Relaxed point defects in CuAu3Sc4 (Im-3m)

Each is one defect in a periodic cell, named by the atoms that it adds and removes. Nearby atoms may have rearranged, and its site needn't be the most stable one. Unless it was free, the lattice is the bulk crystal's, which may come from another functional.

One Cu vacancy (Au18Cu5Sc24), relaxed in r2SCAN:
47
Lattice="-6.7042 0 6.7042 3.3521 -10.0564 3.3521 13.4085 -20.1127 13.4085" pbc="T T T"
Sc 1.676 -5.028 1.676
Au 3.352 -6.695 3.352
Au 0.003 -3.349 3.351
Au -3.352 0 3.352
Sc 5.022 -11.726 5.022
Sc 1.687 -8.389 5.017
Sc 5.022 -8.387 5.022
Sc -1.676 -5.028 5.028
Sc 1.669 -5.034 5.036
Cu 6.704 -13.46 6.704
Au 3.351 -10.056 6.714
Au 6.704 -10.056 6.704
Cu 0 -6.729 6.704
Au -3.353 -3.349 6.707
Sc 8.38 -15.085 8.38
Sc 1.675 -11.732 8.379
Sc 5.034 -11.733 8.375
Sc -1.687 -8.389 8.391
Sc 1.675 -8.381 8.379
Sc -1.669 -5.034 8.373
Au 6.707 -16.764 10.056
Cu 10.056 -16.709 10.056
Au 3.352 -13.399 10.056
Au 6.705 -13.406 10.053
Au 0.01 -10.056 10.055
Cu 3.352 -10.056 10.056
Sc 11.739 -21.782 11.739
Sc 8.386 -18.436 11.727
Sc 11.739 -18.443 11.739
Sc 5.028 -15.085 11.732
Sc 1.671 -11.733 11.738
Au 13.408 -23.474 13.408
Au 10.046 -20.113 13.41
Au 3.351 -16.764 13.412
Au 6.704 -16.77 13.408
Au 3.349 -13.406 13.409
Sc 11.725 -25.135 15.092
Sc 8.381 -21.788 15.086
Sc 11.744 -21.78 15.073
Sc 5.023 -18.436 15.09
Sc 8.381 -18.437 15.086
Au 13.409 -26.82 16.757
Cu 10.056 -23.44 16.761
Au 6.706 -20.113 16.751
Sc 8.388 -25.135 18.429
Sc 8.369 -21.78 18.448
Au 10.053 -26.82 20.114
